Relaxed structures: P-3m1 Ta2C(0001) on R-3m B6P(01-12)

4 cells of Ta2C(0001) on 1 of B6P(01-12), with [1-100] along [01-1-1]; the film is strained by −2.6% and −3.8% in the plane and +2.3% along its normal. The learned potential PET-MAD placed the film on the substrate, for up to three pairs of terminations. DFT then relaxed up to 6 Å on each side of the interface, with the rest of the substrate held and the rest of the film rigid, and the same atoms of each slab alone.

The strained slab of P-3m1 Ta2C(0001) alone (12 C and 24 Ta atoms), relaxed in r2SCAN+rVV10:
36
Lattice="5.2341 0 0 0 5.9723 0 0 0 25.92" pbc="T T F"
Ta 0.774 0.006 6.665
Ta 3.391 1.499 6.665
Ta 0.774 2.992 6.665
Ta 3.391 4.485 6.665
C 4.267 0.006 7.928
C 1.65 1.499 7.928
C 4.267 2.992 7.928
C 1.65 4.485 7.928
Ta 2.528 0.006 9.198
Ta 5.145 1.499 9.198
Ta 2.528 2.992 9.198
Ta 5.145 4.485 9.198
Ta 0.793 0.006 11.669
Ta 3.41 1.499 11.669
Ta 0.793 2.992 11.669
Ta 3.41 4.485 11.669
C 4.284 0.007 12.96
C 1.667 1.5 12.96
C 4.284 2.993 12.96
C 1.667 4.487 12.96
Ta 2.542 0.008 14.251
Ta 5.159 1.501 14.251
Ta 2.542 2.994 14.251
Ta 5.159 4.487 14.251
Ta 0.806 0.007 16.701
Ta 3.423 1.5 16.701
Ta 0.806 2.993 16.701
Ta 3.423 4.487 16.701
C 4.299 0.008 18.002
C 1.682 1.501 18.002
C 4.299 2.994 18.002
C 1.682 4.487 18.002
Ta 2.555 0.01 19.305
Ta 5.173 1.503 19.305
Ta 2.555 2.996 19.305
Ta 5.173 4.489 19.305
